Relaxed structures: amorphous SiO2/HfO2 with an oxide layer of 75% Mo and 25% Y

Each slab has the added oxide between SiO2 below and HfO2 above. Learned potentials melted, quenched and relaxed it. DFT then relaxed only its middle, for up to 12 steps.

A slab (Hf24Mo6O117Si24Y2), relaxed in r2SCAN:
173
Lattice="10.5 0 0 0 10.5 0 0 0 31" pbc="T T F"
O 6.931 1.698 5.452
O 6.355 4.455 5.682
O 7.755 9.486 5.677
O 8.863 3.273 5.802
O 6.727 7.056 5.952
O 9.401 7.14 6.04
Si 7.271 3.165 6.097
Si 6.895 0.259 6.254
O 0.881 2.665 6.29
Si 8.002 7.991 6.338
O 5.298 10.439 6.256
O 4.234 6.1 6.367
Si 5.842 5.8 6.497
O 1.516 6.285 6.505
O 3.029 1.208 6.874
Si 10.006 3.238 6.939
O 3.01 3.944 6.897
Si 10.464 6.344 7.046
Si 2.876 5.554 7.09
Si 2.219 2.569 7.208
O 10.113 4.796 7.385
Si 4.367 0.51 7.46
O 7.133 3.147 7.709
O 7.339 0.576 7.813
O 8.03 8.326 7.923
O 6.109 5.636 8.085
O 9.803 2.257 8.257
O 5.075 1.674 8.362
O 4.183 9.731 8.422
O 10.271 7.116 8.47
Si 6.678 1.872 8.58
O 2.779 5.827 8.69
O 1.797 2.549 8.788
Si 8.895 7.682 9.128
O 5.512 7.769 9.3
Si 0.342 2.82 9.446
Si 6.283 6.389 9.494
O 0.654 4.397 9.725
O 7.876 6.591 9.79
Si 4.618 8.997 9.764
Si 2.063 5.183 10.004
O 6.978 2.049 10.131
O 9.451 8.64 10.344
O 3.287 8.574 10.579
O 5.585 5.633 10.717
O 5.559 9.93 10.688
O 3.235 4.333 10.752
O 10.305 2.249 10.858
O 1.508 6.248 11.089
Si 4.578 4.723 11.588
Si 6.649 2.391 11.683
Si 10.107 8.654 11.848
O 5.427 3.403 11.896
O 1.127 9.294 11.913
Si 2.741 8.996 12.053
O 8.057 2.994 12.203
Si 9.669 3.002 12.162
O 10.157 4.53 12.255
Si 5.44 10.196 12.287
Si 0.549 5.867 12.365
O 6.175 1.114 12.54
O 10.084 7.149 12.476
O 3.811 10.149 12.576
O 9.08 9.433 12.857
O 4.147 5.457 12.964
O 2.966 7.799 13.08
O 6.349 9.134 13.11
O 10.143 2.168 13.485
O 1.547 5.667 13.62
Si 3.025 6.34 13.727
Mo 7.886 9.004 14.295
O 6.922 7.648 15.103
O 7.672 10.436 15.116
Mo 9.601 2.499 15.244
O 7.772 2.661 15.296
O 3.344 6.533 15.303
O 9.393 8.379 15.37
O 2.294 3.151 15.646
O 10.177 4.003 15.697
O 1.552 8.374 15.73
O 5.261 3.868 15.936
O 10.142 1.288 16.349
Mo 6.344 2.734 16.534
Si 0.081 8.394 16.466
O 5.507 1.173 16.63
Mo 6.766 6.831 16.847
Mo 2.358 6.968 16.833
O 7.811 5.481 16.925
O 5.197 6.261 17.132
O 2.27 1.166 17.337
Mo 2.195 3.295 17.323
O 0.469 7.024 17.334
O 2.293 5.239 17.41
O 10.384 9.476 17.64
O 3.256 7.99 17.9
O 0.577 2.966 18.107
O 7.098 8.068 18.09
O 3.731 3.012 18.245
O 6.922 3.043 18.166
Y 4.172 0.683 18.303
Hf 0.659 0.69 18.395
O 1.814 9.813 19.59
O 9.674 1.35 19.693
O 5.043 9.7 19.687
O 1.89 1.763 20.028
O 5.173 1.777 20.009
O 8.631 6.886 20.009
O 1.892 7.079 20.026
Y 10.457 8.22 20.001
O 8.649 9.512 19.951
O 8.777 3.993 20.101
O 1.845 4.303 20.052
O 5.226 4.354 20.074
O 5.22 7.162 20.078
Hf 7.067 8.267 20.224
Hf 6.901 3.239 20.314
Hf 3.514 8.288 20.257
Hf 0.124 3.15 20.352
Hf 3.542 3.23 20.486
Hf 8.871 0.362 21.428
Hf 5.264 0.393 21.523
Hf 1.768 0.418 21.569
Hf 8.795 5.647 21.561
Hf 1.758 5.769 21.565
Hf 5.269 5.789 21.575
O 0.097 9.803 21.663
O 3.486 9.787 21.695
O 6.923 9.795 21.666
O 7.165 1.828 21.761
O 0.058 4.575 21.801
O 6.995 4.603 21.803
O 3.531 4.638 21.916
O 0.066 1.877 21.996
O 3.55 1.856 22.02
O 0.017 7.054 21.961
O 7.021 7.115 21.987
O 3.532 7.154 21.998
O 1.794 0.721 23.657
O 5.296 0.722 23.657
O 8.792 0.715 23.654
O 1.788 5.97 23.655
O 5.294 5.972 23.652
O 8.797 5.965 23.653
O 1.794 3.246 23.846
O 5.293 3.248 23.843
O 8.793 3.241 23.849
O 1.794 8.496 23.846
O 5.293 8.498 23.844
O 8.795 8.493 23.846
Hf 0.044 2.127 24.138
Hf 3.543 2.131 24.138
Hf 7.042 2.128 24.139
Hf 0.043 7.376 24.139
Hf 3.542 7.382 24.136
Hf 7.043 7.379 24.134
Hf 1.793 4.714 25.237
Hf 5.294 4.715 25.234
Hf 8.794 4.713 25.237
Hf 1.794 9.963 25.239
Hf 5.295 9.964 25.237
Hf 8.794 9.962 25.237
O 0.041 0.753 25.609
O 3.544 0.756 25.609
O 7.044 0.755 25.613
O 0.041 6.004 25.614
O 3.542 6.006 25.605
O 7.043 6.006 25.605
O 0.045 3.562 25.664
O 3.544 3.565 25.663
O 7.041 3.565 25.664
O 0.044 8.812 25.665
O 3.545 8.814 25.665
O 7.043 8.813 25.66

A slab (Hf24Mo6O117Si24Y2), relaxed in r2SCAN:
173
Lattice="10.5 0 0 0 10.5 0 0 0 31" pbc="T T F"
O 0.493 5.216 5.4
O 2.573 7.153 5.588
O 10.473 7.84 5.843
O 10.097 2.412 6.003
Si 1.056 6.641 6.025
O 5.292 7.533 6.107
O 3.752 9.564 6.14
O 7.954 8.522 6.253
Si 0.107 3.94 6.392
Si 3.743 7.962 6.44
O 7.368 5.939 6.467
O 5.491 1.182 6.606
Si 6.806 7.455 6.723
O 10.063 10.273 6.73
Si 9.496 8.738 6.795
O 2.925 1.389 6.879
Si 4.159 0.345 7.032
O 8.011 1.134 7.14
Si 9.605 1.288 7.112
O 1.523 3.655 7.096
O 6.892 3.44 7.26
O 9.396 4.462 7.329
Si 6.64 1.864 7.537
Si 7.82 4.749 7.493
O 1.114 6.364 7.617
Si 2.595 2.684 7.769
O 3.295 7.754 8.004
O 3.906 3.559 8.088
O 6.683 7.696 8.335
O 9.544 8.254 8.356
O 10.08 1.79 8.605
O 5.128 5.672 8.556
O 4.412 10.347 8.568
Si 2.109 6.927 8.749
O 7.615 5.301 9.011
O 6.284 1.548 9.103
O 2.072 2.208 9.205
Si 4.027 4.717 9.209
Si 6.416 6.373 9.219
O 2.713 5.618 9.492
Si 5.26 0.495 9.805
O 1.265 7.827 9.772
Si 10.154 8.055 9.837
Si 0.552 2.198 9.873
O 4.625 4.176 10.586
O 9.869 9.404 10.611
O 6.076 9.865 10.636
O 0.637 3.636 10.655
O 6.228 6.816 10.719
O 9.512 6.879 10.752
O 4.329 1.273 10.896
O 10.435 1.288 11.081
Si 9.692 0.01 11.741
Si 4.288 4.458 12.131
Si 1.113 4.106 12.151
O 2.673 4.668 12.231
Si 6.598 9.871 12.191
O 8.118 10.492 12.161
Si 9.456 6.407 12.313
Si 6.424 6.738 12.307
Si 4.471 1.481 12.51
O 0.006 5.214 12.56
O 7.888 6.09 12.642
O 5.166 5.718 12.725
O 4.874 3.081 12.845
O 6.446 8.325 12.767
O 5.635 0.442 12.971
O 0.039 10.138 13.087
O 1.06 2.916 13.233
O 3.073 1.233 13.274
O 9.968 7.556 13.362
O 2.14 8.802 14.05
Si 2.165 2.233 14.239
Mo 0.486 8.816 14.309
O 3.149 3.301 14.891
O 6.327 5.754 15.145
O 7.412 10.256 15.052
O 1.349 1.456 15.393
O 6.659 2.429 15.462
Y 5.017 3.966 15.462
O 3.506 5.846 15.837
O 10.459 9.701 15.786
O 0.89 7.364 15.893
O 8.316 7.787 16.134
Mo 7.31 0.967 16.224
Mo 6.701 7.034 16.317
O 5.498 8.216 16.326
O 3.801 0.217 16.517
O 8.846 4.332 16.619
Mo 1.999 6.119 16.645
O 1.158 4.604 16.663
O 8.999 1.121 16.914
Hf 0.515 0.999 17.078
O 4.622 2.784 17.367
O 6.194 0.444 17.521
Y 9.831 8.233 17.587
Mo 4.11 1.183 17.856
O 6.772 6.232 17.918
Mo 9.797 4.426 17.996
O 0.205 2.791 18.174
O 10.332 6.197 18.195
O 0.77 9.821 18.164
O 2.422 6.558 18.331
O 2.331 1.469 18.391
O 8.608 4.431 19.344
O 4.704 0.513 19.57
O 7.866 8.275 19.593
O 5.498 4.758 19.807
O 7.529 0.903 19.942
Hf 6.607 6.356 19.927
O 5.307 7.941 19.891
O 10.436 8.071 19.867
O 10.317 1.033 19.989
O 0.64 4.529 20.029
Hf 1.262 2.545 20.119
Hf 1.31 6.491 20.136
Hf 6.55 9.77 20.143
Hf 1.043 9.85 20.196
O 3.159 3.028 20.627
O 2.397 8.39 20.568
O 2.21 0.752 21.061
O 2.987 6.011 21.159
Hf 4.387 4.472 21.343
O 8.121 6.195 21.299
Hf 8.852 1.094 21.409
Hf 4.1 1.202 21.416
Hf 9.357 4.459 21.401
Hf 4.082 7.834 21.443
Hf 9.077 8.048 21.42
O 8.192 2.933 21.643
O 7.822 9.668 21.762
O 5.079 9.803 21.801
O 0.248 2.822 21.885
O 5.437 6.306 21.913
O 0.117 6.368 21.862
O 10.438 9.688 21.889
O 5.3 2.726 21.959
O 9.393 1.025 23.546
O 9.394 4.526 23.542
O 9.391 8.025 23.543
O 4.142 1.028 23.55
O 4.142 4.532 23.552
O 4.142 8.028 23.553
O 1.422 1.024 23.75
O 6.672 1.024 23.736
O 1.423 4.523 23.746
O 6.673 4.524 23.738
O 1.423 8.026 23.748
O 6.669 8.022 23.744
Hf 0.31 2.774 24.032
Hf 5.557 2.774 24.028
Hf 0.31 6.274 24.028
Hf 5.555 6.272 24.035
Hf 0.309 9.774 24.031
Hf 5.557 9.774 24.03
Hf 2.896 1.024 25.138
Hf 8.143 1.022 25.128
Hf 2.895 4.524 25.139
Hf 8.145 4.522 25.127
Hf 2.895 8.024 25.14
Hf 8.146 8.021 25.129
O 4.192 2.778 25.504
O 9.441 2.777 25.502
O 4.192 6.275 25.514
O 9.441 6.272 25.499
O 4.194 9.777 25.509
O 9.442 9.771 25.502
O 1.75 2.775 25.563
O 6.999 2.772 25.551
O 1.749 6.275 25.559
O 7 6.27 25.557
O 1.751 9.775 25.562
O 7.001 9.775 25.552

A slab (Hf24Mo6O117Si24Y2), relaxed in r2SCAN:
173
Lattice="10.5 0 0 0 10.5 0 0 0 30" pbc="T T F"
O 1.396 0.926 5.033
O 4.021 1.155 5.075
O 2.792 8.955 5.08
O 6.609 2.054 5.229
O 0.823 3.657 5.339
Si 2.76 0.124 5.493
O 9.337 1.757 5.48
O 4.261 6.503 5.53
O 4.731 3.863 5.603
Si 0.438 2.083 5.723
Si 5.057 2.26 5.761
O 1.676 6.366 5.928
Si 2.963 7.455 5.911
O 9.622 5.495 6.14
Si 7.914 2.068 6.234
Si 0.707 5.04 6.277
Si 5.08 5.308 6.328
O 6.716 5.609 6.341
O 8.079 3.522 6.938
Si 8.201 5.135 6.91
O 2.84 0.066 7.113
O 0.707 1.94 7.305
O 7.493 1.018 7.424
O 5.08 1.998 7.374
O 3.342 8.028 7.388
O 5.368 9.921 7.687
O 1.086 4.467 7.789
O 4.499 5.243 7.858
Si 3.788 9.513 7.881
Si 6.01 0.874 8.103
O 8.447 5.785 8.367
Si 0.792 3.009 8.508
Si 3.89 6.045 9.153
O 2.32 6.496 9.233
O 2.246 2.908 9.327
O 3.28 9.713 9.4
O 10.076 2.596 9.49
O 4.845 7.278 9.608
O 8.62 8.081 9.638
O 6.16 0.853 9.685
Si 8.804 6.478 9.779
O 8.702 0.131 10.139
O 10.363 6.252 10.174
O 4.886 2.743 10.29
Si 3.425 3.399 10.341
O 3.895 4.935 10.301
Si 9.208 1.651 10.529
Si 1.365 6.736 10.527
Si 8.062 9.223 10.636
O 7.825 2.535 10.655
O 6.44 9.07 10.659
Si 6.254 2.044 10.776
O 7.811 5.869 10.904
O 1.493 8.318 10.882
Si 2.667 9.469 10.88
Si 5.227 8.058 10.992
O 2.103 0.368 11.472
O 3.968 8.843 11.655
O 10.162 1.38 11.803
O 2.792 3.208 11.823
O 1.821 5.816 11.832
O 5.691 6.962 12.081
O 8.452 8.871 12.181
Si 6.928 5.937 12.277
O 6.137 1.849 12.381
Si 0.977 0.807 12.626
O 6.332 4.45 12.589
Mo 1.618 4.228 12.844
O 10.366 4.292 12.871
Si 6.538 3.05 13.413
O 7.823 6.505 13.491
O 0.86 9.975 13.495
O 1.316 2.127 13.588
Mo 7.808 8.861 13.963
O 7.559 0.012 14.139
O 7.964 3.14 14.176
O 2.221 4.475 14.407
Y 9.095 5.041 14.585
O 5.624 2.847 14.77
O 6.228 8.323 14.899
O 9.193 8.549 14.909
O 0.284 6.619 15.334
Y 0.976 8.979 15.335
O 3.218 8.29 15.364
O 4.747 6.017 15.462
O 10.472 0.748 15.693
Hf 0.994 2.441 15.7
Mo 4.782 7.645 15.87
O 10.443 4.095 15.953
O 2.879 1.828 16.186
Mo 6.874 3.048 16.189
O 7.599 4.619 16.315
O 8.028 1.819 16.727
O 4.718 10.475 16.865
Mo 0.379 6.152 17.106
O 1.797 10.075 17.226
Hf 9.67 0.505 17.524
Mo 3.273 0.613 17.487
O 5.686 3.098 17.523
O 8.831 9.231 17.475
O 1.275 7.627 17.59
O 5.031 7.676 17.657
O 0.737 2.113 17.786
O 9.326 6.472 17.874
O 1.319 4.921 17.958
O 3.442 1.851 18.894
O 3.486 9.638 19.096
O 8.957 1.282 19.22
O 10.468 9.824 19.195
Hf 1.448 3.246 19.286
O 3.325 4.343 19.33
Hf 8.837 8.332 19.266
O 6.87 9.093 19.407
Hf 4.986 3.183 19.473
Hf 1.704 8.729 19.545
O 9.95 3.988 19.639
O 6.71 4.449 19.699
Hf 4.949 8.341 19.671
O 6.326 1.767 19.999
Hf 8.197 2.909 20.075
O 0.12 7.313 20.063
O 3.111 7.323 20.13
O 8.129 6.669 20.485
O 1.057 1.937 20.677
O 5.5 6.502 20.73
Hf 6.912 0.069 20.912
Hf 10.27 0.505 20.948
Hf 3.44 5.533 20.932
Si 6.926 5.616 20.934
Hf 10.08 5.593 20.877
O 1.493 4.769 21.17
O 8.651 9.487 21.206
O 1.324 9.545 21.318
O 5.226 9.509 21.321
O 4.833 4.041 21.368
O 8.297 4.514 21.466
O 8.51 1.671 21.56
O 3.25 0.235 23
O 6.74 0.236 23.001
O 10.24 0.235 22.998
O 3.248 5.484 22.999
O 6.742 5.486 22.999
O 10.245 5.487 22.998
O 3.247 2.954 23.189
O 6.749 2.956 23.191
O 10.245 2.956 23.187
O 3.244 8.206 23.199
O 6.739 8.205 23.2
O 10.24 8.207 23.202
Hf 1.496 4.07 23.476
Hf 4.997 4.072 23.476
Hf 8.496 4.07 23.478
Hf 1.492 9.318 23.483
Hf 4.992 9.322 23.488
Hf 8.489 9.319 23.485
Hf 3.244 1.484 24.583
Hf 6.744 1.484 24.585
Hf 10.243 1.483 24.581
Hf 3.243 6.73 24.588
Hf 6.739 6.73 24.589
Hf 10.241 6.729 24.588
O 1.492 0.184 24.955
O 4.993 0.188 24.964
O 8.49 0.184 24.957
O 1.493 2.626 25.001
O 4.995 2.63 25.003
O 8.497 2.628 25.007
O 1.492 5.431 24.954
O 4.993 5.433 24.958
O 8.493 5.433 24.956
O 1.492 7.873 25.01
O 4.989 7.877 25.017
O 8.488 7.874 25.012

A slab (Hf24Mo6O117Si24Y2), relaxed in r2SCAN:
173
Lattice="10.5 0 0 0 10.5 0 0 0 30" pbc="T T F"
O 1.267 0.123 5.041
O 0.49 7.967 5.145
O 6.557 0.323 5.235
O 2.345 2.781 5.213
O 9.202 10.196 5.282
O 3.813 0.568 5.353
O 9.549 5.747 5.533
O 5.148 8.707 5.642
Si 0.176 9.542 5.613
Si 2.338 1.19 5.67
O 1.743 5.409 5.698
O 7.135 4.186 5.859
O 4.388 4.452 5.926
Si 0.481 6.482 5.931
Si 5.132 10.328 5.898
O 7.004 6.656 5.954
Si 2.765 4.144 6.068
Si 8.097 5.47 6.234
Si 7.849 10.387 6.166
Si 6.256 7.944 6.573
Si 5.749 4.013 6.749
O 7.51 8.94 6.837
O 0.181 9.492 7.227
O 1.971 1.234 7.254
O 5.652 2.505 7.303
O 7.8 0.941 7.428
O 5.297 0.058 7.524
O 0.517 6.892 7.505
O 2.685 3.723 7.638
O 8.501 5.274 7.81
O 5.387 7.601 7.904
Si 6.307 1.23 8.075
O 5.978 4.854 8.14
Si 0.326 8.301 8.295
Si 2.272 2.344 8.383
Si 7.347 5.199 8.947
O 1.626 8.677 9.183
O 9.582 8.101 9.318
O 3.367 1.635 9.362
O 1.157 2.92 9.44
Si 5.657 7.407 9.464
O 7.074 6.631 9.634
O 6.429 1.324 9.671
O 7.698 4.184 10.137
O 4.455 6.565 10.108
O 5.891 8.803 10.25
O 2.6 4.875 10.73
Si 1.756 8.876 10.789
Si 3.199 1.195 10.932
Si 1.629 3.573 10.874
Si 9.591 7.955 10.941
O 2.565 10.222 11.099
Si 3.335 6.23 11.22
Si 6.194 1.282 11.286
O 9.906 6.438 11.412
O 2.395 7.527 11.376
O 0.275 8.942 11.455
O 4.633 1.189 11.614
O 8.219 8.392 11.598
O 2.341 2.352 11.661
O 0.384 4.04 11.735
Si 7.307 4.111 11.721
Si 6.702 8.895 11.661
O 6.778 2.618 11.956
O 6.811 10.466 11.999
O 6.274 5.272 12.134
Si 9.992 5.173 12.405
O 8.587 4.427 12.629
O 3.975 6.087 12.703
O 5.944 7.909 12.705
Si 5.528 6.364 13.067
O 0.586 0.364 13.765
O 10.497 5.57 13.905
O 7.625 1.393 14.504
O 5.774 6.198 14.643
O 9.725 3.128 15.063
O 2.482 9.431 15.083
O 9.118 9.598 15.124
Mo 0.742 9.862 15.102
O 8.101 5.498 15.238
O 4.655 2.714 15.459
Mo 9.663 4.801 15.452
Mo 7.796 0.19 15.66
O 0.423 7.895 15.772
O 1.907 2.657 15.859
O 6.187 9.92 15.877
O 0.93 5.347 16.345
Mo 6.48 6.413 16.403
O 0.634 0.299 16.578
Y 4.162 9.389 16.575
Mo 3.468 2.692 16.652
O 5.106 7.366 16.917
Y 0.03 2.324 17.127
Mo 0.983 6.947 17.142
O 7.744 7.477 17.1
O 8.455 1.017 17.167
O 3.471 0.887 17.302
O 9.316 4.381 17.309
O 6.484 4.944 17.319
O 3.396 4.348 17.382
O 2.573 7.793 17.395
O 10.105 7.057 18.261
O 1.603 2.453 18.891
O 4.3 9.478 18.927
O 7.013 9.613 19.028
O 9.531 9.668 19.049
O 6.973 2.529 19.07
O 9.499 2.467 19.072
O 4.174 2.609 19.125
Hf 8.169 4.185 19.088
O 1.777 6.07 19.082
O 4.347 6.137 19.222
Hf 8.298 7.995 19.173
O 1.823 9.591 19.271
Hf 3.083 0.779 19.387
Hf 8.297 0.795 19.387
Hf 3.21 4.436 19.425
O 7.471 6.1 19.361
Hf 3.145 7.822 19.513
O 9.792 4.529 20.355
Hf 0.435 2.586 20.58
Hf 5.661 2.579 20.618
Hf 5.832 6.095 20.636
Hf 0.367 9.6 20.614
Hf 5.707 9.566 20.597
Hf 0.456 6.127 20.651
O 9.773 7.758 20.703
O 4.543 0.77 20.799
O 9.781 0.849 20.887
O 4.62 4.353 20.901
O 4.595 7.878 20.944
O 7.105 4.242 21.019
O 1.81 4.295 21.027
O 7.113 7.936 21.011
O 7.068 0.816 21.056
O 1.813 0.954 21.053
O 1.835 7.78 21.093
O 0.701 2.587 22.723
O 5.947 2.593 22.728
O 0.693 6.091 22.727
O 5.945 6.087 22.713
O 0.694 9.582 22.729
O 5.948 9.583 22.722
O 3.225 2.585 22.922
O 8.474 2.59 22.916
O 3.219 6.087 22.915
O 8.472 6.09 22.926
O 3.222 9.585 22.916
O 8.473 9.591 22.929
Hf 2.11 0.836 23.208
Hf 7.361 0.84 23.212
Hf 2.109 4.336 23.206
Hf 7.358 4.34 23.207
Hf 2.104 7.837 23.21
Hf 7.36 7.839 23.207
Hf 4.694 2.587 24.311
Hf 9.945 2.589 24.305
Hf 4.695 6.086 24.298
Hf 9.943 6.088 24.314
Hf 4.694 9.584 24.304
Hf 9.945 9.588 24.316
O 0.738 0.838 24.679
O 3.547 0.835 24.735
O 5.987 0.836 24.68
O 8.798 0.845 24.74
O 0.738 4.34 24.678
O 3.547 4.338 24.732
O 5.988 4.343 24.679
O 8.796 4.337 24.736
O 0.737 7.839 24.688
O 3.546 7.836 24.731
O 5.987 7.833 24.675
O 8.795 7.84 24.741

A slab (Hf24Mo6O117Si24Y2), relaxed in r2SCAN:
173
Lattice="10.5 0 0 0 10.5 0 0 0 31" pbc="T T F"
O 7.506 3.908 5.354
O 5.923 6.235 5.544
O 10.264 2.8 5.632
Si 8.931 3.667 6.141
Si 6.281 4.722 6.116
O 4.933 3.802 6.188
O 3.517 6.931 6.173
O 5.306 8.948 6.186
O 1.143 0.468 6.262
O 2.437 2.69 6.268
Si 5.055 7.336 6.41
O 4.754 1.205 6.48
Si 0.943 2.064 6.547
O 9.44 5.187 6.45
O 1.452 8.335 6.668
Si 3.985 2.627 6.817
O 1.377 5.684 6.993
Si 4.836 10.209 7.145
Si 2.263 7.018 7.176
Si 1.723 9.815 7.247
O 8.547 2.899 7.523
O 6.855 5.044 7.605
O 3.308 9.922 7.572
Si 10.419 5.594 7.672
O 5.298 7.05 7.997
O 0.447 2.175 8.117
O 3.798 2.827 8.421
O 10.167 6.987 8.448
O 5.816 10.239 8.45
Si 6.586 6.3 8.589
Si 9.658 3 8.702
O 7.691 7.498 8.654
O 1.031 9.946 8.669
O 2.628 7.058 8.757
O 10.247 4.505 8.854
O 6.589 2.25 9.103
Si 9.067 7.594 9.461
Si 5.961 0.816 9.625
O 9.329 9.143 9.811
Si 3.76 2.545 10.004
O 9.102 2.458 10.1
O 6.292 5.671 10.059
Si 0.352 9.616 10.066
O 4.529 1.135 10.26
Si 2.458 7.405 10.335
Si 7.543 2.284 10.448
O 2.273 2.231 10.573
O 1.13 8.306 10.62
O 4.518 3.793 10.709
O 9.017 6.71 10.794
O 7.087 0.736 10.852
O 3.708 8.179 11.025
O 0.36 0.396 11.05
Si 5.851 4.575 11.174
O 2.272 6.081 11.226
O 7.054 3.476 11.407
Si 1.7 1.109 11.62
O 2.76 10.436 11.784
O 0.105 5.035 12.123
Si 9.499 6.212 12.231
Si 3.439 9.1 12.358
Si 1.685 5.278 12.489
O 2.641 4.011 12.589
O 5.686 5.302 12.621
O 8.231 5.696 13.023
O 1.493 1.799 13.078
O 10.127 7.468 13.088
O 4.717 9.417 13.219
O 2.229 8.389 13.277
O 4.127 2.016 13.621
Si 2.735 2.754 13.578
Si 6.802 5.662 13.75
O 1.614 5.846 14.029
Mo 0.855 7.888 14.421
Y 5.381 0.481 14.454
O 6.494 6.971 14.594
O 7.006 4.443 14.824
O 7.179 1.784 14.861
O 0.198 9.332 14.96
O 2.406 3.375 15.081
O 9.652 3.806 15.241
Mo 7.966 3.142 15.667
O 6.294 9.344 15.715
Hf 0.863 4.743 15.812
O 0.117 6.7 15.805
O 2.437 8.139 15.855
O 4.889 3.604 16.183
O 4.035 1.023 16.278
O 9.235 1.459 16.286
Mo 6.393 7.732 16.39
Mo 3.566 2.669 16.614
O 4.839 7.011 16.706
O 7.962 6.729 16.822
O 2.617 5.478 16.899
O 1.399 2.379 16.951
O 7.557 3.337 17.338
Mo 2.67 7.212 17.317
Mo 10.483 1.456 17.491
O 0.205 4.846 17.694
Hf 9.601 6.569 17.921
O 0.306 10.269 18.015
O 1.081 7.471 18.131
O 6.654 8.48 18.119
O 3.588 2.873 18.406
O 3.626 8.029 18.622
O 9.893 2.442 18.794
O 9.225 8.072 19.307
O 9.011 5.329 19.454
O 5.247 4.811 19.947
O 2.028 5.257 19.866
Hf 7.284 8.959 19.868
Hf 0.144 9.429 19.883
O 2.088 10.447 19.943
Y 7.372 3.981 20.03
O 8.81 10.44 20.001
Hf 0.116 4.185 20.058
O 5.337 9.938 20.111
Hf 3.477 3.833 20.199
Hf 3.505 9.003 20.352
O 1.579 2.778 20.556
O 6.882 1.987 20.812
O 1.391 8.115 20.829
O 6.683 7.47 20.907
O 9.259 3.033 21.093
O 3.939 2.175 21.287
Hf 2.059 1.146 21.544
O 3.822 7.42 21.479
Hf 5.462 0.836 21.564
Hf 8.715 1.195 21.561
Hf 5.481 6.086 21.564
Hf 1.966 6.346 21.587
O 0.16 0.165 21.775
O 0.372 5.115 21.881
O 6.971 4.835 22.015
O 3.578 4.935 22.017
O 3.607 10.251 22.067
O 7.186 10.261 22.064
O 1.904 0.967 23.682
O 5.405 0.971 23.682
O 8.905 0.966 23.683
O 1.903 6.214 23.666
O 5.401 6.218 23.665
O 8.907 6.215 23.669
O 1.904 3.685 23.866
O 5.406 3.689 23.869
O 8.908 3.685 23.864
O 1.904 8.94 23.873
O 5.406 8.943 23.877
O 8.904 8.939 23.873
Hf 0.157 4.801 24.148
Hf 3.654 4.801 24.147
Hf 7.158 4.801 24.145
Hf 0.154 10.053 24.165
Hf 3.655 10.053 24.164
Hf 7.156 10.055 24.166
Hf 1.905 2.217 25.264
Hf 5.406 2.219 25.264
Hf 8.907 2.219 25.263
Hf 1.903 7.46 25.255
Hf 5.404 7.461 25.255
Hf 8.904 7.463 25.256
O 0.158 0.92 25.641
O 3.656 0.919 25.639
O 7.156 0.921 25.641
O 0.158 6.165 25.625
O 3.653 6.164 25.623
O 7.153 6.167 25.619
O 0.155 3.363 25.682
O 3.654 3.362 25.68
O 7.158 3.364 25.679
O 0.152 8.607 25.686
O 3.653 8.605 25.684
O 7.155 8.607 25.688
